Relaxed structures from a DFT study of the etch step (*Ge)2(*SiF)GeF + H(g) → (*Ge)2GeHF + *SiF• (H• breaking the Ge-Si dimer bond, from the Ge side) on Si0.5Ge0.5(100)-(2×1), with one F on each dimer atom

They can include metastable forms and reference structures, such as a clean host or a free molecule. Learned potentials proposed many of the starting structures, and made any amorphous part.

A slab (F8Ge28H17Si28, net moment 1 μB), relaxed in r2SCAN+rVV10 with the first 32 atoms held:
81
Lattice="11.0667 0 0 0 11.0667 0 0 0 25" pbc="T T F"
H 3.598 0.842 6.015
H 9.121 0.841 6.005
H 4.704 1.916 6.021
H 10.257 1.954 6.036
H 0.807 3.582 6.037
H 6.372 3.599 6.016
H 1.93 4.685 6.029
H 7.483 4.721 6.046
H 9.133 6.326 6.044
H 3.584 6.371 6
H 4.724 7.489 6.036
H 10.237 7.505 6.044
H 0.831 9.102 6.049
H 6.342 9.119 6.042
H 1.928 10.234 6.016
H 7.467 10.225 6.018
Ge 2.767 0 6.959
Ge 8.3 0 6.959
Si 0 2.767 6.959
Ge 5.533 2.767 6.959
Ge 2.767 5.533 6.959
Si 8.3 5.533 6.959
Si 0 8.3 6.959
Si 5.533 8.3 6.959
Si 1.383 1.383 8.343
Ge 6.917 1.383 8.343
Si 4.15 4.15 8.343
Ge 9.683 4.15 8.343
Si 1.383 6.917 8.343
Si 6.917 6.917 8.343
Ge 4.15 9.683 8.343
Ge 9.683 9.683 8.343
Si 2.744 2.8 9.674
Si 0.036 5.523 9.701
Ge 5.533 5.533 9.725
Ge 2.748 8.283 9.74
Si 8.269 8.283 9.688
Si 5.538 11.064 9.71
Ge 0.001 0.042 9.765
Ge 8.332 2.74 9.785
Ge 4.143 1.406 11.034
Ge 9.65 6.879 11.038
Si 1.372 4.135 11.084
Si 6.935 4.159 11.069
Si 1.398 9.699 11.074
Ge 6.902 9.666 11.108
Si 9.712 1.399 11.22
Ge 4.154 6.922 11.21
Si 8.251 5.499 12.428
Ge 11.056 8.319 12.402
Si 2.773 11.063 12.382
Si 0.053 2.792 12.522
Ge 5.577 2.808 12.45
Ge 2.707 5.485 12.576
Si 5.54 8.335 12.582
Ge 8.309 11.04 12.577
Si 1.421 1.32 13.8
Si 6.958 6.898 13.821
Si 4.112 9.765 13.843
Ge 9.684 4.192 13.878
Si 9.751 9.654 13.899
Ge 6.876 1.383 13.968
Ge 4.179 4.115 13.956
Ge 1.308 6.956 13.956
Si 5.018 0.434 15.133
Ge 3.259 2.167 15.104
Ge 8.811 7.787 15.077
Ge 2.235 8.915 15.085
Si 0.467 10.642 15.054
Si 5.494 5.672 15.182
Si 10.541 6.027 15.152
Ge 8.508 2.595 15.272
F 4.477 6.722 15.818
F 6.252 4.972 16.39
F 0.112 0.002 16.553
F 5.371 0.018 16.632
F 2.759 2.553 16.731
H 8.077 3.102 16.651
F 10.862 5.62 16.661
F 8.296 8.203 16.693
F 2.607 8.637 16.764

A slab (F8Ge28H17Si28), relaxed in r2SCAN+rVV10 with the first 32 atoms held:
81
Lattice="11.0667 0 0 0 11.0667 0 0 0 25" pbc="T T F"
H 3.598 0.842 6.015
H 9.121 0.841 6.005
H 4.704 1.916 6.021
H 10.257 1.954 6.036
H 0.807 3.582 6.037
H 6.372 3.599 6.016
H 1.93 4.685 6.029
H 7.483 4.721 6.046
H 9.133 6.326 6.044
H 3.584 6.371 6
H 4.724 7.489 6.036
H 10.237 7.505 6.044
H 0.831 9.102 6.049
H 6.342 9.119 6.042
H 1.928 10.234 6.016
H 7.467 10.225 6.018
Ge 2.767 0 6.959
Ge 8.3 0 6.959
Si 0 2.767 6.959
Ge 5.533 2.767 6.959
Ge 2.767 5.533 6.959
Si 8.3 5.533 6.959
Si 0 8.3 6.959
Si 5.533 8.3 6.959
Si 1.383 1.383 8.343
Ge 6.917 1.383 8.343
Si 4.15 4.15 8.343
Ge 9.683 4.15 8.343
Si 1.383 6.917 8.343
Si 6.917 6.917 8.343
Ge 4.15 9.683 8.343
Ge 9.683 9.683 8.343
Si 2.729 2.805 9.672
Si 0.036 5.524 9.706
Ge 5.536 5.531 9.727
Ge 2.755 8.283 9.738
Si 8.261 8.298 9.693
Si 5.552 11.038 9.722
Ge 0.002 0.045 9.764
Ge 8.329 2.749 9.781
Ge 4.12 1.382 10.987
Ge 9.645 6.897 11.02
Si 1.361 4.129 11.104
Si 6.933 4.156 11.072
Si 1.404 9.701 11.064
Si 9.713 1.41 11.21
Ge 4.15 6.916 11.211
Ge 6.906 9.645 11.179
Ge 5.52 2.795 12.393
Si 8.261 5.526 12.41
Ge 11.062 8.328 12.386
Si 2.777 11.06 12.378
Ge 8.33 0.018 12.611
Si 0.038 2.779 12.555
Ge 2.728 5.478 12.595
Si 5.53 8.273 12.658
Si 1.451 1.329 13.806
Si 4.117 9.768 13.846
Ge 6.823 1.426 13.938
Ge 9.665 4.223 13.874
Si 6.945 6.802 13.906
Ge 1.311 6.957 13.936
Si 9.797 9.693 13.885
Ge 4.267 4.165 13.956
Ge 8.836 7.828 15.036
Si 5.01 0.447 15.136
Ge 3.305 2.219 15.1
Si 10.542 6.052 15.145
Ge 2.254 8.897 15.081
Si 0.514 10.645 15.088
Ge 7.821 3.265 15.19
Si 6.589 5.306 15.752
F 5.19 5.236 16.527
F 5.388 0.017 16.622
F 8.343 8.305 16.643
F 0.139 11.064 16.576
F 2.751 2.549 16.717
F 8.487 2.632 16.677
F 10.867 5.656 16.652
F 2.718 8.517 16.718
H 7.515 5.828 16.794

A slab (F8Ge28H17Si28, net moment 1 μB), relaxed in r2SCAN+rVV10 with the first 32 atoms held:
81
Lattice="11.0667 0 0 0 11.0667 0 0 0 25" pbc="T T F"
H 3.598 0.842 6.015
H 9.121 0.841 6.006
H 4.704 1.916 6.021
H 10.257 1.954 6.036
H 0.807 3.582 6.037
H 6.372 3.599 6.017
H 1.93 4.685 6.029
H 7.483 4.721 6.046
H 9.133 6.326 6.044
H 3.584 6.371 6
H 4.724 7.488 6.036
H 10.237 7.505 6.044
H 0.831 9.102 6.049
H 6.342 9.119 6.042
H 1.928 10.234 6.017
H 7.467 10.225 6.018
Ge 2.767 0 6.959
Ge 8.3 0 6.959
Si 0 2.767 6.959
Ge 5.533 2.767 6.959
Ge 2.767 5.533 6.959
Si 8.3 5.533 6.959
Si 0 8.3 6.959
Si 5.533 8.3 6.959
Si 1.383 1.383 8.343
Ge 6.917 1.383 8.343
Si 4.15 4.15 8.343
Ge 9.683 4.15 8.343
Si 1.383 6.917 8.343
Si 6.917 6.917 8.343
Ge 4.15 9.683 8.343
Ge 9.683 9.683 8.343
Si 2.736 2.799 9.671
Si 0.04 5.519 9.704
Ge 5.533 5.532 9.721
Ge 2.747 8.284 9.743
Si 8.268 8.29 9.685
Si 5.543 11.059 9.714
Ge 0.002 0.04 9.767
Ge 8.333 2.738 9.786
Ge 4.129 1.398 11.018
Ge 9.656 6.892 11.022
Si 1.366 4.119 11.097
Si 6.933 4.16 11.062
Si 1.397 9.699 11.08
Ge 6.918 9.671 11.126
Si 9.714 1.398 11.223
Ge 4.159 6.92 11.208
Si 2.768 0 12.388
Ge 5.553 2.803 12.416
Si 8.254 5.524 12.397
Ge 11.047 8.324 12.408
Si 0.047 2.773 12.547
Ge 2.709 5.486 12.57
Si 5.545 8.329 12.585
Ge 8.332 11.045 12.605
Si 1.416 1.298 13.835
Ge 9.672 4.235 13.841
Si 6.962 6.889 13.824
Si 4.12 9.76 13.826
Ge 6.831 1.391 13.928
Ge 1.311 6.947 13.938
Si 9.772 9.657 13.937
Ge 4.181 4.108 13.955
Si 5.011 0.427 15.124
Ge 3.261 2.161 15.107
Si 5.836 5.322 15.146
Si 10.546 6.033 15.142
Ge 8.814 7.783 15.078
Ge 2.264 8.883 15.06
Si 0.5 10.611 15.112
Ge 8.382 2.719 15.232
F 9.64 1.474 15.488
F 5.274 5.958 16.497
F 5.395 0.017 16.617
F 10.861 5.597 16.643
F 2.796 2.56 16.74
H 8.026 3.151 16.655
F 8.299 8.164 16.702
F 2.742 8.495 16.692
F 0.291 10.898 16.662
